Relaxed structures from a DFT study of F on O's site next to Mg on Hf's site in HfO2 (P21/c)

They can include metastable forms and reference structures, such as a clean host or a free molecule. Learned potentials proposed many of the starting structures, and made any amorphous part.

A periodic cell (FHf47MgO95, charge -1), relaxed in HSE06:
144
Lattice="-4.2463 10.3485 -5.2284 4.2463 10.3485 5.2284 11.134 -5.1742 -5.2284" pbc="T T T"
Hf 7.73 7.56 -8.98
O 6.215 6.504 -8.026
O 6.652 3.902 -7.751
O 6.713 9.087 -7.73
O 3.403 6.872 -7.051
O 8.521 1.706 -7.044
F 8.544 6.862 -7.024
Hf 5.133 2.83 -6.752
Hf -0.006 7.985 -6.756
Hf 5.158 7.915 -6.745
Hf 7.335 0.215 -6.321
Hf 2.213 5.39 -6.312
Hf 2.235 10.55 -6.314
Hf 7.34 10.559 -6.318
Mg 7.327 5.229 -6.197
O 9.056 -0.881 -6.026
O 3.9 4.283 -6.02
O 9.1 4.292 -6.022
O 3.942 9.448 -6.021
O 9.051 9.432 -6.015
O -1.193 9.481 -6.023
O 10.908 -3.836 -5.374
O 5.766 1.304 -5.35
O 10.907 6.529 -5.351
O 10.895 1.336 -5.341
O 0.632 6.508 -5.348
O 5.714 6.506 -5.31
O 0.653 11.675 -5.342
O 5.775 11.673 -5.347
O 10.891 11.693 -5.336
O 6.198 3.792 -5.089
O 1.118 9.015 -5.114
O 6.269 9.015 -5.121
O 8.082 0.881 -4.434
O 2.941 6.046 -4.429
O 8.111 6.089 -4.427
O -2.175 11.238 -4.41
O 2.967 11.217 -4.427
O 8.096 11.234 -4.443
Hf 4.697 4.974 -4.165
Hf 9.748 4.963 -4.179
Hf 9.784 -0.212 -4.135
Hf -0.459 10.135 -4.138
Hf 4.687 10.114 -4.148
Hf 9.795 10.131 -4.13
Hf 9.821 15.317 -4.104
Hf 6.885 2.373 -3.706
Hf 12.019 2.383 -3.699
Hf 1.773 7.542 -3.701
Hf 6.908 7.504 -3.734
Hf 12.023 7.535 -3.696
Hf 1.783 12.707 -3.709
Hf 6.906 12.72 -3.697
Hf 12.005 12.755 -3.676
O 8.612 -1.697 -3.406
O 3.485 3.474 -3.397
O 8.603 3.462 -3.4
O -1.631 8.633 -3.422
O 3.488 8.636 -3.407
O 8.61 8.654 -3.398
O -1.652 13.798 -3.366
O 3.482 13.813 -3.413
O 8.585 13.842 -3.403
O 5.326 1.255 -2.729
O 10.453 1.251 -2.726
O 0.216 6.423 -2.735
O 5.329 6.426 -2.709
O 10.465 6.43 -2.728
O 0.189 11.617 -2.726
O 5.325 11.609 -2.735
O 10.448 11.591 -2.725
O 5.327 16.785 -2.73
O 5.807 -1.255 -2.5
O 0.675 3.919 -2.496
O 5.806 3.917 -2.482
O 10.931 3.905 -2.491
O 0.68 9.102 -2.504
O 5.8 9.1 -2.501
O 10.938 9.085 -2.503
O 0.682 14.272 -2.482
O 5.792 14.269 -2.498
O 2.52 1.708 -1.815
O 7.647 1.7 -1.811
O 12.781 1.697 -1.821
O 2.523 6.884 -1.812
O 7.642 6.877 -1.809
O 12.782 6.871 -1.827
O 7.652 12.049 -1.828
O 2.51 12.059 -1.818
O 2.52 17.248 -1.813
Hf -0.899 2.806 -1.544
Hf 4.234 2.805 -1.528
Hf 9.357 2.804 -1.527
Hf -0.914 8.006 -1.514
Hf 4.245 7.976 -1.531
Hf 9.355 7.966 -1.533
Hf 4.23 13.149 -1.528
Hf -0.817 13.192 -1.511
Hf 1.335 0.214 -1.091
Hf 1.329 5.404 -1.092
Hf 6.456 5.391 -1.081
Hf 11.589 5.38 -1.086
Hf 1.333 10.551 -1.081
Hf 6.468 10.567 -1.098
Hf 1.345 15.769 -1.069
O 3.031 4.283 -0.776
O 8.167 4.29 -0.787
O 13.303 4.291 -0.784
O 3.057 9.474 -0.8
O 8.171 9.46 -0.791
O 3.046 14.652 -0.801
O 4.881 6.5 -0.104
O 10.013 6.494 -0.115
O 4.893 11.677 -0.124
O 0.229 3.841 0.11
O 5.351 3.841 0.131
O 10.485 3.841 0.118
O 0.279 9.025 0.122
O 5.368 9.012 0.115
O 10.492 9.006 0.111
O 0.247 14.204 0.112
O 5.353 14.19 0.117
O 0.246 19.383 0.109
O 2.072 6.051 0.799
O 7.203 6.052 0.806
O 12.336 6.059 0.791
O 2.087 11.23 0.794
O 7.208 11.229 0.794
O 2.074 16.409 0.803
Hf 3.773 4.952 1.095
Hf 8.922 4.961 1.089
Hf 3.799 10.134 1.082
Hf 8.924 10.132 1.08
Hf 3.789 15.317 1.088
Hf 6.017 7.546 1.528
Hf 11.161 7.544 1.528
Hf 6.032 12.728 1.525
O 2.612 8.641 1.82
O 7.732 8.644 1.821
O 2.603 13.817 1.813
O 4.451 6.427 2.505
O 4.456 11.606 2.486
O 4.927 9.094 2.729
Hf 3.347 7.985 3.707

A periodic cell (FHf47MgO95, charge -1), relaxed in DD-r2SCAN (22% exact exchange):
144
Lattice="-4.2408 10.328 -5.2028 4.2408 10.328 5.2028 11.0645 -5.164 -5.2028" pbc="T T T"
Hf 7.666 7.545 -8.933
O 6.158 6.487 -7.976
O 6.603 3.897 -7.717
O 6.663 9.071 -7.695
O 8.444 1.723 -6.992
O 3.351 6.879 -6.999
F 8.466 6.865 -6.972
Hf 5.091 2.823 -6.718
Hf 5.111 7.898 -6.711
Hf -0.025 7.966 -6.722
Hf 7.279 0.212 -6.289
Hf 2.181 5.377 -6.281
Hf 2.202 10.527 -6.284
Hf 7.282 10.535 -6.286
Mg 7.274 5.226 -6.176
O 9.007 -0.859 -6.013
O 3.876 4.294 -6.007
O 9.051 4.309 -6.014
O 3.917 9.45 -6.009
O 8.998 9.427 -5.999
O -1.192 9.482 -6.01
O 10.831 -3.828 -5.341
O 5.715 1.306 -5.318
O 10.817 1.336 -5.309
O 0.606 6.498 -5.315
O 5.666 6.498 -5.281
O 10.831 6.518 -5.319
O 0.626 11.654 -5.311
O 5.724 11.653 -5.315
O 10.814 11.671 -5.305
O 6.161 3.787 -5.07
O 1.103 8.996 -5.093
O 6.227 8.997 -5.099
O 8.015 0.86 -4.394
O 2.901 6.016 -4.391
O 8.042 6.06 -4.389
O -2.19 11.199 -4.372
O 2.924 11.176 -4.388
O 8.029 11.194 -4.404
Hf 9.687 4.958 -4.16
Hf 9.725 -0.208 -4.114
Hf 4.664 4.967 -4.145
Hf -0.468 10.119 -4.117
Hf 4.652 10.099 -4.126
Hf 9.736 10.115 -4.108
Hf 9.763 15.29 -4.082
Hf 6.838 2.373 -3.689
Hf 11.947 2.382 -3.681
Hf 1.751 7.531 -3.682
Hf 6.858 7.495 -3.714
Hf 11.951 7.524 -3.677
Hf 1.76 12.686 -3.69
Hf 6.859 12.699 -3.678
Hf 11.934 12.732 -3.658
O 8.573 -1.713 -3.407
O 3.47 3.45 -3.397
O 8.565 3.436 -3.401
O -1.619 8.595 -3.424
O 3.473 8.6 -3.407
O 8.57 8.62 -3.395
O -1.645 13.754 -3.363
O 3.468 13.766 -3.412
O 8.547 13.795 -3.403
O 10.387 1.246 -2.707
O 5.284 1.251 -2.711
O 0.198 6.409 -2.715
O 5.288 6.412 -2.691
O 10.398 6.415 -2.71
O 0.173 11.592 -2.707
O 5.283 11.584 -2.716
O 10.382 11.567 -2.706
O 5.285 16.75 -2.711
O 5.777 -1.25 -2.493
O 0.67 3.913 -2.489
O 5.776 3.912 -2.475
O 10.875 3.9 -2.484
O 0.675 9.086 -2.497
O 5.77 9.083 -2.493
O 10.883 9.07 -2.495
O 0.675 14.244 -2.475
O 5.762 14.242 -2.49
O 2.488 1.725 -1.788
O 7.589 1.718 -1.784
O 12.699 1.711 -1.795
O 2.491 6.889 -1.786
O 7.584 6.884 -1.782
O 12.699 6.877 -1.8
O 7.595 12.044 -1.801
O 2.478 12.055 -1.791
O 2.487 17.233 -1.786
Hf -0.898 2.797 -1.534
Hf 4.21 2.797 -1.52
Hf 9.307 2.796 -1.519
Hf 9.305 7.948 -1.524
Hf -0.914 7.99 -1.507
Hf 4.22 7.957 -1.523
Hf 4.205 13.12 -1.519
Hf -0.819 13.162 -1.503
Hf 1.323 0.211 -1.086
Hf 1.315 5.39 -1.086
Hf 6.419 5.377 -1.076
Hf 11.527 5.367 -1.08
Hf 1.32 10.527 -1.076
Hf 6.431 10.543 -1.092
Hf 1.333 15.733 -1.065
O 3.025 4.293 -0.787
O 8.138 4.302 -0.8
O 13.249 4.302 -0.798
O 3.051 9.475 -0.813
O 8.141 9.461 -0.802
O 3.041 14.643 -0.814
O 4.849 6.49 -0.098
O 9.957 6.484 -0.109
O 4.862 11.657 -0.117
O 0.234 3.831 0.106
O 5.331 3.832 0.126
O 10.44 3.832 0.113
O 0.281 9.005 0.117
O 5.347 8.993 0.11
O 10.446 8.987 0.106
O 0.25 14.174 0.107
O 5.332 14.16 0.112
O 0.251 19.342 0.103
O 2.049 6.02 0.813
O 7.155 6.021 0.82
O 12.265 6.028 0.805
O 2.064 11.189 0.808
O 7.16 11.188 0.808
O 2.05 16.356 0.816
Hf 3.758 4.946 1.09
Hf 8.882 4.954 1.085
Hf 3.783 10.117 1.078
Hf 8.884 10.116 1.077
Hf 3.773 15.29 1.084
Hf 5.99 7.535 1.521
Hf 11.108 7.532 1.52
Hf 6.004 12.706 1.518
O 2.617 8.605 1.794
O 7.712 8.607 1.795
O 2.609 13.77 1.787
O 4.429 6.412 2.498
O 4.434 11.581 2.48
O 4.915 9.078 2.711
Hf 3.342 7.966 3.69

A periodic cell (FHf47MgO95, charge -1), relaxed in r2SCAN:
144
Lattice="-4.2421 10.3633 -5.2226 4.2421 10.3633 5.2226 11.0983 -5.1817 -5.2226" pbc="T T T"
Hf 7.695 7.567 -8.969
O 6.185 6.505 -8.005
O 6.634 3.91 -7.744
O 6.694 9.101 -7.722
O 8.476 1.729 -7.016
O 3.371 6.903 -7.024
F 8.499 6.888 -6.996
Hf 5.114 2.836 -6.742
Hf 5.136 7.93 -6.734
Hf -0.012 7.998 -6.746
Hf 7.304 0.218 -6.315
Hf 2.194 5.401 -6.307
Hf 2.216 10.568 -6.309
Hf 7.308 10.576 -6.312
Mg 7.297 5.252 -6.205
O 9.035 -0.861 -6.039
O 3.894 4.309 -6.033
O 9.08 4.324 -6.037
O -1.188 9.514 -6.035
O 3.934 9.482 -6.034
O 9.027 9.461 -6.025
O 10.86 -3.84 -5.363
O 5.733 1.311 -5.341
O 10.848 1.341 -5.332
O 0.613 6.521 -5.338
O 5.685 6.519 -5.304
O 10.861 6.541 -5.341
O 0.633 11.694 -5.334
O 5.742 11.693 -5.338
O 10.845 11.712 -5.327
O 6.188 3.8 -5.088
O 1.117 9.026 -5.11
O 6.253 9.026 -5.116
O 8.042 0.863 -4.409
O 2.917 6.037 -4.405
O 8.07 6.081 -4.403
O -2.187 11.237 -4.387
O 2.94 11.214 -4.403
O 8.056 11.232 -4.419
Hf 4.683 4.98 -4.158
Hf 9.718 4.969 -4.173
Hf 9.755 -0.214 -4.128
Hf -0.462 10.149 -4.131
Hf 4.671 10.128 -4.14
Hf 9.766 10.143 -4.123
Hf 9.793 15.337 -4.097
Hf 6.857 2.376 -3.705
Hf 11.978 2.385 -3.697
Hf 6.879 7.516 -3.729
Hf 11.982 7.544 -3.693
Hf 1.759 7.551 -3.699
Hf 1.769 12.724 -3.706
Hf 6.879 12.737 -3.694
Hf 11.965 12.771 -3.674
O 8.597 -1.72 -3.423
O 8.587 3.448 -3.416
O 3.482 3.461 -3.412
O -1.621 8.627 -3.437
O 3.485 8.63 -3.422
O 8.593 8.649 -3.41
O -1.644 13.802 -3.378
O 3.48 13.813 -3.428
O 8.57 13.842 -3.419
O 10.411 1.249 -2.72
O 5.297 1.255 -2.723
O 0.2 6.43 -2.728
O 5.301 6.434 -2.704
O 10.423 6.437 -2.722
O 0.175 11.631 -2.719
O 5.296 11.623 -2.729
O 10.406 11.605 -2.718
O 5.298 16.806 -2.723
O 5.798 -1.254 -2.5
O 0.679 3.927 -2.496
O 5.797 3.927 -2.483
O 10.907 3.914 -2.491
O 0.684 9.117 -2.504
O 5.79 9.115 -2.5
O 10.916 9.102 -2.502
O 0.685 14.294 -2.482
O 5.782 14.292 -2.497
O 2.498 1.731 -1.793
O 7.611 1.724 -1.789
O 12.733 1.717 -1.799
O 2.501 6.912 -1.791
O 7.606 6.908 -1.786
O 12.732 6.901 -1.804
O 2.488 12.096 -1.796
O 7.616 12.086 -1.806
O 2.497 17.293 -1.79
Hf -0.897 2.812 -1.539
Hf 4.223 2.811 -1.524
Hf 9.332 2.81 -1.523
Hf -0.912 8.022 -1.51
Hf 4.234 7.99 -1.526
Hf 9.331 7.981 -1.528
Hf -0.815 13.212 -1.508
Hf 4.219 13.17 -1.523
Hf 1.326 0.217 -1.092
Hf 1.318 5.414 -1.092
Hf 6.433 5.401 -1.081
Hf 11.553 5.39 -1.087
Hf 1.323 10.568 -1.082
Hf 6.445 10.585 -1.097
Hf 1.336 15.793 -1.07
O 3.032 4.308 -0.793
O 8.156 4.317 -0.805
O 13.278 4.317 -0.803
O 3.058 9.507 -0.818
O 8.16 9.494 -0.808
O 3.048 14.693 -0.82
O 4.857 6.513 -0.101
O 9.977 6.507 -0.112
O 4.869 11.697 -0.12
O 0.237 3.844 0.108
O 5.346 3.845 0.128
O 10.467 3.844 0.115
O 0.285 9.035 0.119
O 5.362 9.023 0.113
O 10.474 9.017 0.109
O 0.255 14.222 0.111
O 5.348 14.208 0.114
O 0.254 19.408 0.106
O 2.054 6.042 0.818
O 7.172 6.042 0.826
O 12.293 6.048 0.811
O 2.069 11.226 0.814
O 7.177 11.227 0.813
O 2.056 16.413 0.822
Hf 3.766 4.958 1.096
Hf 8.902 4.966 1.091
Hf 3.792 10.147 1.084
Hf 8.904 10.146 1.082
Hf 3.782 15.337 1.09
Hf 5.999 7.556 1.525
Hf 11.129 7.553 1.524
Hf 6.014 12.745 1.522
O 2.619 8.634 1.799
O 7.725 8.637 1.8
O 2.61 13.817 1.792
O 4.432 6.433 2.505
O 4.437 11.62 2.488
O 4.926 9.11 2.724
Hf 3.345 7.998 3.706
